Relaxed structures: amorphous As30Ge29Se41

A learned potential made each cell by melting and quenching, and DFT then relaxed it at 0 K.

A cell of the glass, with its volume free (As30Ge29Se41), relaxed in r2SCAN+rVV10:
100
Lattice="13.9363 0 0 0 13.9363 0 0 0 13.9363" pbc="T T T"
Se 9.06 7.814 0.066
Ge 8.149 13.806 0.09
As 0.132 2.186 0.656
Se 13.846 6.969 0.822
Ge 6.832 9.965 1.145
Se 8.837 11.615 1.246
Ge 0.586 13.7 1.203
As 11.935 5.359 1.277
Se 9.976 3.22 1.359
Ge 12.895 9.204 1.47
Se 4.877 11.475 1.544
Ge 5.551 0.056 1.574
Se 6.045 3.447 1.705
Se 12.325 12.906 1.819
Se 2.402 4.585 1.862
Ge 10.229 7.075 1.977
Se 0.926 10.154 2.475
As 1.539 6.689 2.713
As 9.409 1.388 2.815
Ge 4.515 4.764 2.96
Se 4.957 7.137 3.006
As 2.264 12.996 3.007
Se 11.297 8.853 3.173
Se 3.54 1.149 3.274
Se 8.696 5.783 3.326
Ge 11.677 0.657 3.381
Ge 12.422 4.487 3.561
Se 7.883 9.422 3.654
As 13.442 2.27 3.936
Ge 7.025 7.265 4.165
Se 6.646 12.797 4.213
Se 0.135 6.024 4.49
As 13.728 10.844 4.517
As 8.978 2.634 4.916
Se 0.918 12.975 4.987
Se 4.862 4.099 5.202
As 4.207 9.884 5.199
Ge 6.518 10.672 5.214
As 10.768 4.426 5.349
Se 11.059 13.311 5.262
Ge 3.902 1.916 5.582
Ge 7.385 0.389 5.928
As 1.024 9.253 6.021
As 12.431 2.75 6.2
As 10.428 1.299 6.485
Se 1.748 1.98 6.496
Se 6.745 7.149 6.528
As 4.374 7.798 6.578
As 3.931 11.826 6.746
Se 11.249 10.373 6.953
Se 12.068 6.679 7.067
Se 5.331 1.031 7.253
Ge 13.015 8.833 7.44
As 7.527 10.56 7.429
Se 8.396 12.768 7.536
Ge 1.881 10.844 7.699
As 8.154 3.482 7.977
Se 0.141 12.318 8.34
As 5.491 11.25 8.598
Ge 4.572 9.015 8.757
Ge 2.323 2.348 8.896
Se 0.269 4.022 9.031
Ge 10.93 6.559 9.148
As 6.238 4.393 9.288
Ge 10.913 10.041 9.29
Se 11.962 1.291 9.507
As 8.212 1.393 9.456
As 9.775 4.387 9.604
Ge 1.254 6.332 9.55
Se 2.401 9.47 9.598
Ge 1.311 0.045 9.723
Se 9.353 8.272 9.661
As 13.199 9.327 9.895
Se 3.507 13.231 10.297
Se 10.269 11.972 10.399
As 6.102 2.175 10.498
Se 5.651 7.84 10.501
Se 12.816 7.078 10.719
Ge 13.166 2.892 10.86
Ge 10.152 1.839 11.027
As 7.877 5.237 11.029
Ge 8.234 10.854 11.24
Se 2.445 5.541 11.567
As 13.831 13.733 11.736
Se 7.211 12.996 11.938
As 11.257 3.806 12.103
Ge 3.997 7.244 12.133
As 1.007 1.942 12.3
As 7.417 3.124 12.352
Ge 3.415 12.694 12.628
Se 10.551 0.25 12.939
Ge 4.932 10.708 13.021
As 1.072 12.194 13.208
Se 3.013 9.052 13.267
As 5.273 3.984 13.39
Ge 9.664 10.109 13.383
Se 12.128 10.188 13.393
Se 5.731 6.317 13.516
Se 4.012 0.811 13.736
Ge 11.666 2.192 13.911

A cell of the glass, with its volume free (As30Ge29Se41), relaxed in r2SCAN+rVV10:
100
Lattice="14.0958 0 0 0 14.0958 0 0 0 14.0958" pbc="T T T"
Se 6.319 8.446 0.024
Ge 0.882 2.042 0.204
Se 2.437 9.011 0.296
As 0.055 13.784 0.28
As 3.37 2.096 0.536
Se 8.535 2.365 0.771
As 9.434 6.575 0.776
Se 11.312 5.164 1.068
Se 10.545 10.256 1.111
Se 2.105 12.861 1.129
Ge 7.602 11.344 1.3
Ge 9.819 0.525 1.378
Ge 1.699 5.013 1.724
Ge 6.624 1.086 1.751
Se 13.946 3.492 1.807
Se 5.051 11.58 1.843
Ge 5.133 5.191 2.025
As 12.843 13.358 2.41
Se 13.861 10.225 2.537
As 3.418 3.49 2.572
Se 11.645 1.324 2.681
Se 8.29 13.413 2.768
As 1.432 7.141 2.865
Ge 3.952 7.323 2.919
Ge 11.616 9.566 3.109
As 8.223 9.675 3.204
Se 7.188 5.128 3.275
Ge 4.4 9.905 3.339
Se 11.556 7.308 3.886
Se 0.396 13.687 4.136
Ge 0.591 11.302 4.482
Se 6.459 10.589 4.71
As 10.049 10.625 4.692
Se 5.25 2.046 5.094
Ge 1.89 6.289 5.113
Se 4.265 6.387 5.128
Se 2.835 10.664 5.094
Ge 6.929 3.734 5.186
Se 9.148 2.841 5.396
As 1.207 3.984 5.574
Ge 10.368 8.338 5.707
Se 8.189 7.356 6.166
Se 13.188 10.653 6.242
Se 13.139 4.617 6.37
Se 1.135 7.873 6.698
Ge 6.981 9.313 6.695
Se 7.36 0.152 7.284
Ge 4.697 2.941 7.259
Se 6.367 4.67 7.321
As 2.542 0.064 7.508
As 13.281 12.691 7.548
Se 4.847 8.965 7.598
As 8.812 2.228 7.698
As 2.468 3.957 7.723
Ge 13.456 6.638 7.655
Se 11.364 7.798 7.834
As 11.087 1.159 7.874
Se 8.668 10.427 7.998
As 1.422 12.145 8.431
As 1.248 1.93 8.464
Ge 5.609 1.191 8.831
Ge 8.327 12.633 8.892
As 4.164 13.386 9.228
As 12.224 2.905 9.309
Se 11.992 11.797 9.406
Ge 10.463 13.647 9.634
As 5.586 9.243 9.848
Se 13.996 6.245 9.922
As 10.114 3.778 10.337
As 6.379 6.975 10.293
Se 6.912 2.101 10.584
Ge 0.836 13.377 10.552
Ge 2.182 2.104 10.74
Se 0.989 9.47 10.685
Se 3.777 3.928 10.805
As 4.058 7.582 10.816
Ge 12.809 8.351 10.755
Se 6.945 12.252 10.76
As 12.715 1.431 11.294
As 10.735 5.95 11.341
As 3.16 14.058 11.343
Ge 9.807 0.427 11.933
Se 9.318 9.326 11.916
Ge 7.381 0.174 11.969
Se 0.36 11.316 12.034
As 0.342 3.02 12.081
Se 4.229 11.171 12.19
Ge 7.644 7.663 12.258
As 10.751 2.595 12.395
As 8.758 5.542 12.765
Ge 4.316 8.881 12.903
As 12.485 5.469 13.074
Ge 3.756 4.027 13.171
As 12.989 7.846 13.298
Ge 2.314 11.224 13.539
Se 2.163 5.744 13.58
Ge 10.65 8.391 13.703
Se 10.727 13.235 13.706
Se 5.964 13.92 13.799
Se 5.911 4.716 13.91

A cell of the glass, with its volume free (As30Ge29Se41), relaxed in r2SCAN+rVV10:
100
Lattice="14.1228 0 0 0 14.1228 0 0 0 14.1228" pbc="T T T"
Ge 0.122 13.651 0.108
Se 10.053 6.564 0.319
Ge 6.928 13.652 0.562
Se 5.292 1.152 1.146
Se 3.526 4.761 1.235
As 6.363 7.307 1.232
As 1.922 0.715 1.276
As 1.266 10.521 1.298
As 4.291 8.688 1.403
As 6.266 11.344 1.448
Se 12.343 13.165 1.439
Se 9.017 0.093 1.503
As 6.436 3.237 1.528
Ge 13.605 7.732 1.462
Se 11.69 9.356 1.481
Se 8.565 10.512 1.485
As 2.445 6.909 1.629
As 10.577 3.27 1.735
As 0.319 2.385 1.819
Ge 13.133 11.061 2.201
Ge 8.485 2.231 2.422
Ge 10.71 5.635 2.449
As 2.575 12.206 2.563
Ge 7.847 8.608 2.772
Ge 2.181 3.528 2.852
As 13.054 5.782 2.985
Se 3.836 2.204 4.001
Ge 9.447 7.083 3.968
As 5.902 11.683 3.952
As 2.734 6.878 4.092
As 3.645 10.578 4.104
As 1.063 8.738 4.161
Ge 1.036 12.716 4.431
Se 13.25 11.261 4.608
Se 7.838 1.871 4.694
As 1.381 4.901 4.732
Se 6.892 9.613 4.709
Se 0.248 0.739 4.809
Ge 13.098 7.407 4.849
Se 7.583 5.947 5.008
Se 10.912 8.318 5.384
Se 10.908 4.074 5.467
Ge 8.554 3.883 5.709
Ge 3.143 3.543 5.854
Se 2.715 12.048 6.093
Se 11.168 0.022 6.257
Ge 1.384 8.842 6.598
Se 4.866 4.942 6.717
Se 3.788 8.438 6.945
Ge 13.516 0.069 7.073
Se 13.982 7.035 7.094
Se 7.974 12.745 7.069
Se 5.084 1.074 7.331
As 2.77 1.636 7.425
Se 13.621 2.652 7.385
As 11.266 3.061 7.622
Ge 0.917 11.057 7.679
Ge 5.802 3.236 8.046
Se 8.158 3.462 8.043
Ge 10.162 12.966 8.02
As 11.232 10.733 8.328
Se 11.863 5.063 8.892
Se 7.772 9.393 8.951
Se 4.77 11.843 9.037
Ge 7.103 11.813 9.027
Ge 4.056 9.436 9.089
Ge 2.965 2.515 9.741
Se 1.952 10.22 9.922
Se 12.771 11.543 9.922
Ge 13.255 2.818 9.964
As 10.068 0.127 10.137
Se 3.388 6.822 10.108
Ge 9.751 5.685 10.182
Ge 1.015 7.711 10.25
Ge 9.951 9.709 10.179
Se 5.108 3.444 10.31
Se 1.22 4.116 10.256
Se 0.552 0.206 10.541
Ge 5.998 8.973 10.589
Ge 8.273 12.799 11.013
As 2.856 0.491 11.093
Se 10.983 7.81 11.051
As 11.466 12.771 11.566
Se 6.488 6.827 11.66
Se 10.584 3.922 11.783
As 9.661 11.154 12.176
Se 6.691 14.013 12.314
As 4.014 6.849 12.421
As 13.837 1.369 12.631
Se 1.113 7.916 12.709
As 6.072 10.257 12.691
Ge 2.022 4.49 12.944
As 2.083 1.862 13.15
As 3.852 9.271 13.138
As 13.138 6.798 13.298
Se 1.024 11.675 13.311
As 7.534 8.37 13.434
Se 7.244 3.776 13.455
Ge 9.548 4.281 13.839
Se 13.875 4.541 13.922

A cell of the glass, with its volume free (As30Ge29Se41), relaxed in r2SCAN+rVV10:
100
Lattice="13.9274 0 0 0 13.9274 0 0 0 13.9274" pbc="T T T"
As 0.807 12.027 0.299
As 8.524 4.964 0.43
Ge 12.277 11.53 0.393
As 9.237 8.74 0.501
Se 4.018 3.098 0.593
Ge 0.346 6.063 0.612
Ge 2.537 0.931 0.703
Se 13.399 3.884 0.81
As 6.428 6.053 0.986
Se 5.517 9.533 1.026
As 6.219 2.141 1.088
Se 8.551 11.94 1.064
Ge 5.872 13.532 1.078
As 1.457 9.784 1.258
As 12.963 9.301 1.595
Ge 10.984 0.376 1.832
Se 9.092 1.681 2.329
Ge 10.069 4.003 2.348
As 10.665 11.906 2.266
Se 3.805 5.874 2.758
Se 13.059 0.974 2.861
As 8.984 8.638 2.938
Se 0.51 6.495 3.01
Ge 7.551 6.638 3.125
Ge 12.099 7.372 3.118
Ge 6.729 9.746 3.065
As 2.96 10.509 3.125
Ge 13.504 4.008 3.333
Ge 4.716 13.305 3.38
Se 1.806 2.71 3.645
As 2.318 12.781 3.843
Se 8.544 4.807 4.188
Ge 3.357 4.197 4.414
Se 6.189 11.576 4.444
Se 13.18 11.533 4.574
Se 5.538 3.096 4.724
Ge 3.818 7.278 4.655
Se 6.207 7.913 4.805
Se 2.46 9.174 5.04
Ge 12.743 13.859 4.999
Ge 5.232 0.756 5.408
Se 12.79 8.176 5.437
Se 10.559 0.086 5.866
Ge 11.293 6.022 6.013
Ge 11.779 10.258 6.048
Se 9.438 10.618 5.994
As 10.364 2.505 6.068
Se 3.024 5.699 6.232
As 7.503 0.163 6.253
Ge 2.06 13.103 6.352
Se 0.315 0.831 6.53
Ge 6.504 4.43 6.79
Se 13.222 4.909 7.137
As 8.129 2.381 7.221
Se 3.784 0.565 7.258
Se 9.834 6.79 7.878
Ge 11.813 3.181 8.001
As 1.596 11.42 8.153
Se 6.687 13.015 8.221
Se 3.986 11.118 8.348
Se 1.805 7.982 8.415
As 9.614 10.258 8.4
Se 12.037 10.501 8.381
Se 4.968 3.548 8.519
Se 5.634 7.445 8.452
Se 1.607 2.366 9.242
Ge 3.879 8.9 9.153
Ge 8.727 12.424 9.343
Ge 4.536 5.633 9.608
As 7.837 1.913 9.653
Ge 13.228 1.965 9.679
As 2.029 5.996 9.721
As 11.299 6.73 9.797
Ge 10.789 4.328 9.907
As 9.95 0.594 9.985
Se 12.892 13.581 10.165
Ge 1.233 12.781 10.283
As 8.363 4.255 10.363
As 2.677 0.912 10.849
Se 7.548 11.387 11.212
Se 9.478 7.322 11.37
Se 12.313 3.321 11.46
Se 4.085 8.833 11.519
As 0.197 9.026 11.638
Ge 2.13 7.462 11.683
Se 5.387 5.39 11.809
Ge 4.584 3.049 12.01
As 1.645 11.057 12.133
Se 11.237 10.742 12.331
As 9.64 0.499 12.469
Se 1.232 1.575 12.615
As 6.748 1.839 12.628
As 8.726 3.29 12.602
Ge 9.261 12.032 12.687
Se 4.066 13.355 13.416
Se 11.864 0.388 13.493
Se 2.473 5.996 13.514
As 12.905 7.917 13.506
As 10.229 6.608 13.57
As 6.955 8.106 13.651

A cell of the glass, with its volume free (As30Ge29Se41), relaxed in r2SCAN+rVV10:
100
Lattice="13.9206 0 0 0 13.9206 0 0 0 13.9206" pbc="T T T"
Ge 3.468 3.582 0.016
Se 12.118 0.654 0.109
As 2.388 5.784 0.238
As 10.973 12.435 0.449
Se 1.288 9.678 0.543
Ge 9.305 5.805 0.84
Ge 9.81 8.302 0.785
As 0.251 4.809 1.041
Se 6.139 10.082 1.204
Ge 13.18 8.685 1.256
Ge 7.615 11.964 1.563
Se 7.102 5.298 1.716
As 10.9 4.156 1.767
Se 6.399 0.003 2.053
Se 4.4 2.822 2.124
As 3.688 6.281 2.316
Se 3.004 13.106 2.258
As 13.902 6.733 2.515
As 2.523 9.967 2.602
Se 11.782 9.754 2.875
Se 0.429 1.349 2.982
Ge 1.068 3.624 3.043
Ge 9.346 2.926 3.403
Se 8.954 11.432 3.408
As 1.196 11.968 3.369
Ge 2.013 7.679 3.471
Se 10.647 0.795 3.589
As 3.344 4.275 3.688
Ge 4.843 13.273 3.825
Ge 7.292 6.08 3.916
As 12.231 6.146 4.213
Ge 7.534 9.467 4.184
Se 9.152 7.391 4.357
Ge 12.553 1.773 4.478
Se 4.893 10.939 4.499
As 13.27 9.856 4.808
Se 13.52 4.157 4.945
Se 5.358 7.2 4.903
Se 6.682 3.872 5.037
Se 10.296 3.992 5.575
Ge 4.817 0.951 5.83
Se 1.684 7.301 5.79
As 1.844 12.284 5.793
As 11.64 11.433 5.876
Se 2.376 0.693 6.047
As 13.225 7.63 6.036
Se 8.46 0.729 6.503
Ge 5.466 5.398 6.504
Ge 8.457 3.044 6.642
Se 7.891 10.49 6.623
Ge 13.509 12.825 6.732
Se 12.703 1.172 6.786
Ge 5.552 11.005 6.806
Se 3.478 4.421 7.29
Se 5.276 13.2 7.703
Se 10.489 8.08 7.787
Se 4.16 9.406 7.825
Ge 11.352 10.246 7.988
As 7.11 6.116 8.112
As 13 4.896 8.665
Ge 7.494 0.258 8.764
Ge 8.39 9.129 8.751
As 7.816 3.87 8.874
Se 6.036 2.309 9.012
As 0.695 3.007 9.077
Se 1.793 7.442 9.119
Se 13.422 10.138 9.24
As 2.374 12.422 9.163
As 13.792 12.552 9.215
Ge 3.373 5.607 9.363
Se 9.808 11.224 9.532
As 5.561 6.77 9.883
As 9.822 2.227 10.123
Se 11.545 0.557 10.247
As 2.787 0.705 10.272
Ge 11.3 4.217 10.318
Ge 3.857 9.186 10.353
As 0.21 6.182 10.519
Se 9.911 6.087 10.739
As 1.859 4.33 10.881
Ge 13.418 1.899 10.977
Ge 11.277 9.723 11.241
Se 6.004 10.674 11.184
As 2.207 11.064 11.204
Se 4.705 0.023 11.525
Ge 6.238 5.574 11.949
As 1.107 0.4 12.076
Se 5.165 3.436 12.302
As 12.657 3.797 12.297
As 8.814 2.505 12.392
Se 8.803 8.609 12.387
Ge 8.642 5.001 12.475
As 4.145 11.811 12.461
Se 12.308 11.51 12.582
Ge 6.631 9.21 12.982
Se 5.139 7.348 13.215
Se 11.942 7.688 13.464
Se 8.736 12.6 13.461
Ge 10.912 2.687 13.698
Se 1.967 1.708 13.91
